Relaxed structures from a DFT study of a free-standing (111) film of 5 cation layers cut from non-polar orthorhombic (Pbcn) HfO2; indexed on a 4.9 × 5.7 × 5.2 Å cell, with 1 HF taken up on each face per 48 Å² cell

They can include metastable forms, forms that only their symmetry keeps from distorting, and reference structures, such as a clean host or a free molecule. Many lattices were held, and may come from another functional. Learned potentials proposed many of the starting structures, and made any amorphous part.

A film (2 F, 2 H, 20 Hf and 40 O atoms), relaxed in r2SCAN+rVV10:
64
Lattice="7.1478 0 0 -3.3584 6.7313 0 0 0 29.6" pbc="T T F"
H 5.297 2.03 6.996
F 3.778 3.114 7.021
O 6.027 1.616 7.488
O 1.573 1.378 7.914
O 0.572 6.129 7.974
O 3.785 5.713 8.526
Hf 0.344 2.735 8.634
Hf -1.318 6.315 8.578
O -1.238 4.137 8.682
Hf 5.479 0.133 8.878
Hf 3.916 3.624 8.896
O 1.893 3.793 9.44
O 4.158 1.716 9.648
O -0.235 1.504 10.04
O -1.12 6.486 10.543
O 1.708 6.265 10.835
O 4.018 4.225 11.003
Hf 3.701 1.043 11.525
Hf 2.014 4.383 11.522
O 0.001 3.849 11.621
O 2.098 2.259 11.885
Hf 0.101 1.72 12.032
Hf -1.576 5.077 12.002
O 5.245 1.888 12.534
O -3.003 6.551 12.693
O -0.171 6.371 12.995
O 2.256 4.591 13.547
O -2.065 4.394 13.893
O 0.195 2.347 14.07
Hf 5.34 2.507 14.606
Hf 3.653 5.863 14.582
O 3.341 1.968 14.674
O 5.444 0.377 14.926
Hf 1.774 3.213 15.018
Hf 0.087 6.569 14.994
O -1.916 6.729 15.53
O 0.345 4.682 15.707
O 3.172 4.484 16.053
O 5.599 2.704 16.605
O 1.283 2.524 16.907
O 3.541 0.457 17.066
Hf 1.537 0.625 17.568
Hf -0.145 3.999 17.598
O 6.688 0.085 17.715
O -1.721 5.226 17.979
Hf 5.085 1.3 18.075
Hf 3.414 4.692 18.078
O 1.41 4.849 18.597
O 3.72 2.81 18.765
O -0.6 2.589 19.057
O 1.874 0.84 19.56
O 4.628 0.627 19.952
O 3.535 5.281 20.16
Hf 3.308 2.21 20.722
Hf 1.512 5.45 20.704
O -0.482 4.937 20.918
Hf -0.402 2.758 21.022
Hf -2.063 6.339 20.965
O 1.643 3.361 21.074
O 4.857 2.946 21.626
O 0.066 0.964 21.686
O 2.76 0.726 22.112
H 3.49 0.312 22.604
F 1.65 5.96 22.58

A film (2 F, 2 H, 20 Hf and 40 O atoms), relaxed in r2SCAN+rVV10:
64
Lattice="7.1478 0 0 -3.3584 6.7313 0 0 0 29.5" pbc="T T F"
H 5.276 2.025 6.981
F 3.759 3.105 7.005
O 6.007 1.61 7.472
O 1.553 1.371 7.896
O 0.551 6.121 7.957
O 3.765 5.705 8.507
Hf 0.324 2.728 8.618
Hf -1.338 6.309 8.561
O -1.258 4.13 8.668
Hf 5.459 0.126 8.86
Hf 3.897 3.617 8.88
O 1.874 3.785 9.424
O 4.139 1.709 9.631
O -0.254 1.495 10.023
O -1.141 6.479 10.527
O 1.689 6.257 10.817
O 3.998 4.218 10.986
Hf 3.683 1.036 11.508
Hf 1.992 4.376 11.504
O -0.019 3.84 11.605
O 2.08 2.251 11.869
Hf 0.084 1.707 12.015
Hf -1.597 5.069 11.987
O 5.228 1.878 12.516
O -3.022 6.542 12.681
O -0.188 6.362 12.977
O 2.24 4.583 13.53
O -2.083 4.385 13.877
O 0.18 2.34 14.052
Hf 5.327 2.498 14.586
Hf 3.631 5.848 14.575
O 3.328 1.957 14.655
O 5.425 0.369 14.912
Hf 1.765 3.203 14.997
Hf 0.069 6.565 14.974
O -1.934 6.719 15.506
O 0.331 4.675 15.682
O 3.155 4.468 16.045
O 5.579 2.704 16.586
O 1.259 2.513 16.879
O 3.509 0.436 17.055
Hf 1.491 0.614 17.541
Hf -0.151 3.998 17.563
O 6.657 0.068 17.678
Hf 5.05 1.294 18.046
O -1.726 5.219 17.972
Hf 3.417 4.66 18.088
O 1.407 4.812 18.594
O 3.708 2.784 18.772
O -0.607 2.571 19.018
O 1.787 0.859 19.541
O 4.65 0.596 19.931
O 3.535 5.316 20.14
Hf 1.546 5.424 20.677
Hf 3.294 2.114 20.784
O -0.474 4.876 20.822
Hf -0.41 2.794 20.952
Hf -1.931 6.311 20.965
O 1.625 3.331 21.091
O 4.898 2.91 21.622
O -0.018 0.93 21.828
O 2.713 0.665 21.976
H 6.389 0.494 22.301
F 2.005 5.918 22.519

A film (2 F, 2 H, 20 Hf and 40 O atoms), relaxed in r2SCAN+rVV10:
64
Lattice="7.1478 0 0 -3.3584 6.7313 0 0 0 29.9" pbc="T T F"
H 5.293 2.038 7.008
F 3.775 3.124 7.03
O 6.023 1.624 7.501
O 1.571 1.386 7.928
O 0.568 6.136 7.989
O 3.781 5.721 8.536
Hf 0.341 2.744 8.644
Hf -1.321 6.323 8.593
O -1.241 4.145 8.691
Hf 5.476 0.141 8.892
Hf 3.912 3.632 8.907
O 1.891 3.801 9.452
O 4.155 1.725 9.662
O -0.239 1.513 10.05
O -1.122 6.492 10.558
O 1.706 6.274 10.85
O 4.017 4.235 11.014
Hf 3.697 1.05 11.539
Hf 2.013 4.392 11.537
O -0.001 3.858 11.635
O 2.093 2.265 11.898
Hf 0.096 1.729 12.04
Hf -1.579 5.083 12.019
O 5.239 1.901 12.547
O -3.007 6.561 12.703
O -0.177 6.382 13.014
O 2.259 4.592 13.555
O -2.062 4.407 13.912
O 0.188 2.348 14.083
Hf 5.335 2.513 14.616
Hf 3.655 5.89 14.598
O 3.342 1.973 14.69
O 5.431 0.385 14.935
Hf 1.772 3.211 15.022
Hf 0.068 6.582 15.014
O 1.439 0.021 15.557
O 0.353 4.686 15.71
O 3.166 4.488 16.032
O 5.593 2.702 16.625
O 1.29 2.523 16.935
O 3.542 0.458 17.106
Hf -0.126 4.001 17.588
O 6.684 0.101 17.678
Hf 1.544 0.618 17.654
O -1.717 5.213 17.908
Hf 3.432 4.679 18.043
Hf 5.098 1.302 18.087
O 1.411 4.876 18.633
O 3.664 2.787 18.771
O -0.633 2.644 19.088
O 1.802 0.733 19.674
O 4.637 0.635 19.998
O 3.598 5.401 19.979
Hf 3.237 2.156 20.691
Hf 1.579 5.453 20.69
Hf -0.467 2.927 21.041
O 1.652 3.411 20.985
O -0.447 5.063 21.153
Hf -2.28 6.337 21.204
O 4.761 3.015 21.571
O 0.163 1.249 21.826
F 2.753 0.761 22.138
O 2.877 5.73 22.323
H 2.717 6.492 22.892
